Relaxed point defects in Mg2HgSe3 (Cmc21)

Each is one defect in a periodic cell, named by the atoms that it adds and removes. Nearby atoms may have rearranged, and its site needn't be the most stable one. Unless it was free, the lattice is the bulk crystal's, which may come from another functional.

One Se vacancy (Hg12Mg24Se35), relaxed in r2SCAN+rVV10:
71
Lattice="12.7137 0 0 -6.3568 11.0167 0 -12.7137 0 13.8621" pbc="T T T"
Mg 2.093 2.454 0.146
Mg 10.605 2.454 0.146
Hg 6.349 9.724 0.312
Se -4.185 6.2 2.539
Se 4.169 6.2 2.539
Se 6.349 2.357 2.65
Se -0.008 6.078 2.641
Se -2.22 9.864 2.555
Se 2.204 9.864 2.555
Se -2.041 2.449 2.704
Se 2.025 2.449 2.704
Se -6.365 10.006 2.899
Mg 4.15 1.27 3.425
Mg 8.548 1.27 3.425
Mg -2.157 4.883 3.398
Mg 2.141 4.883 3.398
Hg 6.349 4.904 3.372
Mg -4.31 8.616 3.399
Hg -0.008 8.628 3.374
Mg 4.294 8.616 3.399
Hg -0.008 1.667 4.787
Se -4.157 1.197 6.013
Se 4.141 1.197 6.013
Se -2.143 4.89 5.986
Se 2.127 4.89 5.986
Se -8.6 8.502 5.998
Se -4.13 8.502 5.998
Se -6.365 4.98 6.087
Se -0.008 8.695 6.09
Mg -2.071 2.468 6.752
Mg 2.055 2.468 6.752
Hg -6.365 2.462 6.944
Mg -8.53 6.078 6.913
Mg -4.2 6.078 6.913
Mg -10.597 9.831 6.948
Mg -2.132 9.831 6.948
Hg -0.008 6.199 6.969
Hg -6.365 9.201 7.127
Se -2.144 2.491 9.341
Se 2.128 2.491 9.341
Se -8.543 6.179 9.482
Se -4.187 6.179 9.482
Se -10.518 9.844 9.508
Se -2.212 9.844 9.508
Se -6.365 2.37 9.609
Se -0.008 6.085 9.622
Se -6.365 9.82 9.639
Mg -8.556 1.245 10.368
Mg -4.174 1.245 10.368
Mg -10.58 4.875 10.356
Hg -6.365 4.919 10.421
Mg -2.15 4.875 10.356
Hg -12.722 8.641 10.443
Mg -8.479 8.575 10.426
Mg -4.25 8.575 10.426
Hg -0.008 1.439 10.555
Se -8.607 1.213 12.947
Se -4.123 1.213 12.947
Se -10.538 4.808 12.934
Se -2.192 4.808 12.934
Se -8.502 8.544 12.989
Se -4.228 8.544 12.989
Se -12.722 1.249 13.136
Se -6.365 4.949 13.076
Se -12.722 8.656 13.095
Hg -6.365 2.372 13.828
Hg -12.722 6.077 13.832
Mg -8.52 6.124 13.832
Mg -4.21 6.124 13.832
Mg -14.888 9.819 13.849
Mg -10.556 9.819 13.849
